Relaxed surfaces of Sr2CrAlO5 (Ima2)

Miller indices refer to the conventional cell with roughly a = 14.8 Å, b = 5.6 Å, c = 5.5 Å. A slab's termination, or an adsorbate's site, needn't be the most stable one. Unless it was free, the lattice is the bulk crystal's, which may come from another functional.

A (110) slab (8 Al, 8 Cr, 40 O and 16 Sr atoms), relaxed in r2SCAN with the first 30 atoms held:
72
Lattice="8.3228 0 0 -3.6482 10.3992 0 0 0 26.0737" pbc="T T F"
Sr 6.997 2.454 11.057
Sr 5.173 7.654 11.057
Al 4.166 4.251 11.301
Al 2.342 9.45 11.301
O 5.734 5.016 11.448
O 3.91 10.215 11.448
O 0.233 4.476 11.636
O -1.591 9.676 11.636
O 1.155 1.88 11.661
O -0.669 7.08 11.661
Sr 3.444 1.207 12.534
Sr 1.62 6.407 12.534
O 2.993 4.054 12.586
O 1.169 9.254 12.586
Cr 1.054 3.316 13.037
Cr -0.77 8.516 13.037
Sr 0.505 0.176 13.54
O -0.922 2.681 13.488
Sr -1.319 5.376 13.54
O -2.746 7.88 13.488
O 1.872 2.132 14.413
O 0.969 4.735 14.438
O 0.048 7.331 14.413
O -0.855 9.934 14.438
O 4.66 1.719 14.626
O 2.836 6.919 14.626
Al 6.362 2.101 14.773
Al 4.538 7.301 14.773
Sr 3.45 4.129 15.016
Sr 1.626 9.329 15.016
O 5.106 1.867 7.964
O 3.407 7.21 8.004
Sr 6.869 0.188 8.093
Cr 5.121 7.706 8.129
Sr 5.333 4.234 8.342
O -2.046 6.631 8.927
O -2.939 9.234 8.954
O -0.061 1.472 9.228
O -0.946 4.078 9.236
O 2.619 0.883 9.423
Al 4.266 1.353 9.384
O 0.806 6.272 9.372
Al 2.5 6.581 9.429
Sr 1.358 3.395 9.558
Sr -0.339 8.652 9.713
O 3.379 5.11 9.915
O 1.545 10.304 9.943
Cr 0.979 0.405 10.372
Cr -0.784 5.557 10.359
O 4.503 2.637 10.617
O 2.715 7.793 10.717
O 5.28 5.765 15.355
O 7.111 0.642 15.458
Cr 2.942 1.021 15.702
Cr 1.078 6.282 15.715
O 4.652 8.49 16.115
O 6.419 3.246 16.17
Sr 0.626 3.135 16.354
Sr -1.056 8.407 16.523
Al 6.199 4.958 16.646
O 1.297 0.592 16.664
O -0.55 5.644 16.69
Al 4.455 10.182 16.688
O 0.342 10.36 16.829
O 1.245 7.759 16.853
O 3.252 2.644 17.147
O 2.266 5.212 17.12
Sr 5.465 1.344 17.761
Cr 3.449 4.205 17.944
Sr 3.168 7.629 17.949
O 5.089 4.917 18.064
O 3.477 10.038 18.107

A (110) slab (4 Al, 4 Cr, 20 O and 8 Sr atoms, net moment 2.3 μB), relaxed in r2SCAN with the first 14 atoms held:
36
Lattice="5.5103 0 0 2.7551 7.8536 0 0 0 25.623" pbc="T T F"
Sr 5.511 7.415 11.057
Al 2.878 5.338 11.301
O 2.675 7.071 11.448
O 1.363 1.702 11.636
O 4.119 1.712 11.661
Sr 5.511 3.649 12.534
O 2.675 4.167 12.586
Cr 2.73 2.092 13.037
O 2.675 0.017 13.488
Sr 5.511 0.535 13.54
O 1.363 2.482 14.438
O 4.119 2.472 14.413
O 5.431 4.966 14.626
Al 5.634 6.699 14.773
O 5.371 5.579 7.928
Cr 5.539 7.488 8.019
Sr 2.847 6.399 8.397
O 1.432 0.415 9.097
O 4.147 0.383 9.075
Al 5.621 4.531 9.347
O 5.452 2.823 9.383
Sr 2.77 2.52 9.722
O 1.754 4.885 9.948
Cr 5.498 1.108 10.371
O 4.464 5.153 10.537
Sr 2.789 4.65 15.051
O 7.326 6.925 15.266
Cr 5.502 3.092 15.79
O 4.545 7.125 16.154
Sr 2.759 1.678 16.505
O 5.497 1.37 16.583
Al 2.826 7.484 16.669
O 1.34 3.69 16.77
O 4.225 3.713 16.802
Sr 5.696 5.498 17.836
O 7.733 6.644 18.019

A (211) slab (6 Al, 6 Cr, 30 O and 12 Sr atoms), relaxed in r2SCAN with the first 18 atoms held:
54
Lattice="7.9512 0 0 -0.1569 8.3214 0 0 0 25.0976" pbc="T T F"
O 3.917 7.243 11.191
Cr 1.927 7.382 11.246
Cr 5.902 7.382 11.246
O 1.442 3.2 11.284
O -0.059 7.504 11.332
O 5.854 1.033 12.007
Sr -0.072 5.022 12.167
Sr 4.047 4.956 12.289
O 2.365 0.809 12.418
Al 1.669 2.365 12.823
O 1.988 6.304 12.919
O 5.963 6.564 13.061
Al 6.268 2.079 13.348
O 0.075 2.003 13.488
O 5.854 3.774 13.496
Sr 3.903 7.893 13.727
Sr 0.071 7.827 13.848
O 2.365 3.551 13.907
O 7.871 0.806 7.788
O 3.918 1.014 7.849
O 5.546 5.418 7.919
Cr 1.994 1.247 8.036
Cr 6.018 1.174 8.053
O 1.593 2.938 8.58
Sr 7.582 6.637 8.681
Sr 3.785 6.843 8.668
O 6.079 2.684 9.152
Al 5.453 4.344 9.258
O 5.776 8.207 9.401
O 2.017 0.129 9.517
Al 2.108 4.025 9.842
O 1.648 5.716 9.94
O 3.852 3.991 9.981
Sr 7.91 1.464 10.313
Sr 4.052 1.47 10.409
O 6.14 5.449 10.519
O 0.075 5.388 14.703
Cr 6.032 5.418 14.715
O 5.584 1.332 14.841
Cr 2.054 5.419 14.759
O 4.024 5.56 14.779
Sr 4.08 3.184 15.608
O 6.068 7.057 15.72
O 1.986 7.404 15.652
Sr 0.239 2.962 16.016
Al 5.976 0.354 16.298
O 2.301 1.946 16.521
O 6.06 4.504 16.508
Al 2.774 0.379 16.58
O 2.044 4.852 16.613
O 7.476 0.727 17.019
Sr 0.038 6.351 16.974
O 4.388 0.116 17.137
Sr 4.18 5.965 17.118

A (310) slab (6 Al, 6 Cr, 30 O and 12 Sr atoms, net moment 0.4 μB), relaxed in r2SCAN with the first 21 atoms held:
54
Lattice="5.5103 0 0 2.7551 11.287 0 0 0 26.5228" pbc="T T F"
Sr 5.511 1.134 11.266
O 4.119 10.281 11.396
O 6.874 10.302 11.413
Al 5.634 4.881 11.797
Sr 5.511 8.121 11.898
O 1.774 5.357 12.202
Cr 2.73 0 12.446
O 2.675 8.003 12.405
O 5.431 3.284 12.487
O 4.529 5.93 12.69
Sr 2.756 3.166 12.994
Al 2.878 6.406 13.095
O 1.363 1.006 13.496
O 4.119 0.985 13.478
Sr 2.756 10.153 13.626
O 5.431 9.672 13.824
Cr 5.485 2.183 14.303
O 2.675 5.982 14.781
Sr 5.511 5.501 14.98
O 1.363 3.361 15.109
O 4.119 3.381 15.127
O 5.567 6.068 7.473
Sr 5.76 3.854 8.1
Al 0.154 0.492 8.268
O 1.755 1.073 8.276
O 4.53 1.71 8.696
O 2.645 10.27 8.941
O 2.503 3.735 8.964
Cr 5.506 6.91 8.978
Al 2.862 2.084 9.267
Sr 5.522 10.156 9.334
O 4.162 7.997 9.79
O 6.851 7.951 9.8
Sr 2.782 5.899 9.922
O 5.38 5.247 10.085
Cr 2.733 9.11 10.596
O 2.744 1.472 10.922
Al 5.653 9.296 15.552
Sr 2.749 1.254 15.663
O 5.494 1.077 15.963
O 7.349 9.66 15.979
O 5.312 7.658 16.093
Cr 2.744 4.274 16.256
O 4.607 10.311 16.584
Sr 2.738 7.378 16.809
Al 2.902 10.853 16.831
O 1.303 5.318 17.195
O 4.148 5.348 17.188
Sr 5.459 3.101 17.433
O 2.741 2.857 17.453
Cr 5.569 6.566 17.706
O 7.993 10.931 18.489
O 6.218 7.881 18.7
Sr 5.831 10.149 18.813

A (011) slab (6 Al, 6 Cr, 30 O and 12 Sr atoms, net moment 1.4 μB), relaxed in r2SCAN with the first 18 atoms held:
54
Lattice="7.9512 0 0 -3.9756 7.3119 0 0 0 25.6923" pbc="T T F"
O 6.168 2.096 11.672
O -1.784 5.216 11.672
Al 1.983 3.656 11.753
Cr 2.397 0 11.946
Cr 6.373 0 11.946
O 0.412 0.148 11.963
O 0.412 7.164 11.963
O 2.679 2.096 12.14
O 2.679 5.216 12.14
Al -1.37 3.656 12.352
O 0.389 3.656 12.51
O 6.434 0.148 13.93
Sr 4.374 1.633 13.882
Sr 4.374 5.679 13.882
O -1.517 7.164 13.93
Sr 0.542 1.633 14.02
O 5.888 3.656 13.975
Sr 0.542 5.679 14.02
O 2.061 2.002 7.893
O 2.086 5.319 7.911
O 4.148 0.115 8.027
Al 5.781 3.602 7.999
Cr 2.279 0.186 8.096
O 6.393 2.021 8.148
O -3.618 7.197 8.053
Cr 2.318 7.226 8.071
O -1.541 5.154 8.229
Al 2.447 3.671 8.361
O 4.182 3.609 8.624
Sr 0.225 1.675 9.833
Sr 0.247 5.636 9.782
O 2.301 0.147 9.973
Sr 4.348 1.615 10.034
O 1.735 3.643 10.016
Sr 4.364 5.669 9.987
O 2.311 7.198 9.969
O 2.326 2.075 15.731
Al -1.827 3.656 15.718
O 2.325 5.237 15.734
Cr 6.517 0.035 15.938
Cr -1.434 7.276 15.939
O 4.526 0.164 15.965
O -3.425 7.147 15.965
O -1.129 2.107 16.147
O -1.13 5.206 16.145
Al 2.746 3.655 16.391
O 4.522 3.655 16.463
Sr 0.671 1.703 17.784
Sr 0.672 5.608 17.783
O 2.547 0.066 17.936
Sr 4.558 1.603 17.894
Sr 4.554 5.708 17.893
O 2.549 7.248 17.937
O 2.156 3.656 18.036

A (100) slab (8 Al, 8 Cr, 40 O and 16 Sr atoms), relaxed in r2SCAN with the first 24 atoms held:
72
Lattice="5.5103 0 0 0 11.4644 0 0 0 30.0239" pbc="T T F"
Sr 2.756 2.966 12.989
Sr 0.001 5.633 12.989
Sr 2.756 8.698 12.989
Sr 0.001 11.365 12.989
O 5.431 3.204 13.452
O 2.675 5.395 13.452
O 5.431 8.936 13.452
O 2.675 11.127 13.452
Al 2.878 0.432 15.012
O 4.529 1.057 15.012
O 1.774 1.809 15.012
Al 0.123 2.434 15.012
Al 2.878 6.164 15.012
O 4.529 6.789 15.012
O 1.774 7.541 15.012
Al 0.123 8.166 15.012
O 5.431 3.204 16.572
O 2.675 5.395 16.572
O 5.431 8.936 16.572
O 2.675 11.127 16.572
Sr 2.756 2.966 17.034
Sr 0.001 5.633 17.034
Sr 2.756 8.698 17.034
Sr 0.001 11.365 17.034
O 2.134 3.839 8.12
O 4.89 4.759 8.12
Al 0.591 3.8 8.896
Al 3.346 4.797 8.895
O 5.503 2.232 9.328
O 2.748 6.365 9.328
Sr 2.956 2.009 9.434
Sr 0.2 6.589 9.435
O 5.468 8.826 9.417
O 2.713 11.237 9.417
Sr 2.847 8.847 9.61
Sr 0.092 11.215 9.609
O 3.769 4.235 10.652
O 1.013 4.364 10.653
Cr 5.466 2.709 11.253
Cr 2.711 5.889 11.252
Cr 5.496 8.682 11.432
O 1.371 10.018 11.38
O 4.127 10.045 11.38
Cr 2.741 11.381 11.432
O 4.122 1.368 11.54
O 1.393 1.463 11.512
O 4.148 7.136 11.512
O 1.367 7.231 11.54
O 4.122 1.368 18.484
O 1.393 1.463 18.512
O 4.148 7.136 18.512
O 1.367 7.231 18.484
Cr 5.496 8.682 18.592
O 1.371 10.018 18.644
O 4.127 10.045 18.644
Cr 2.741 11.381 18.592
Cr 5.466 2.709 18.772
Cr 2.711 5.889 18.771
O 3.768 4.235 19.371
O 1.014 4.364 19.371
Sr 2.847 8.848 20.415
Sr 0.092 11.216 20.414
Sr 2.955 2.009 20.589
Sr 0.201 6.59 20.59
O 5.469 8.826 20.607
O 2.713 11.237 20.607
O 5.503 2.233 20.695
O 2.748 6.366 20.696
Al 0.591 3.801 21.129
Al 3.346 4.798 21.128
O 2.134 3.84 21.904
O 4.889 4.76 21.904
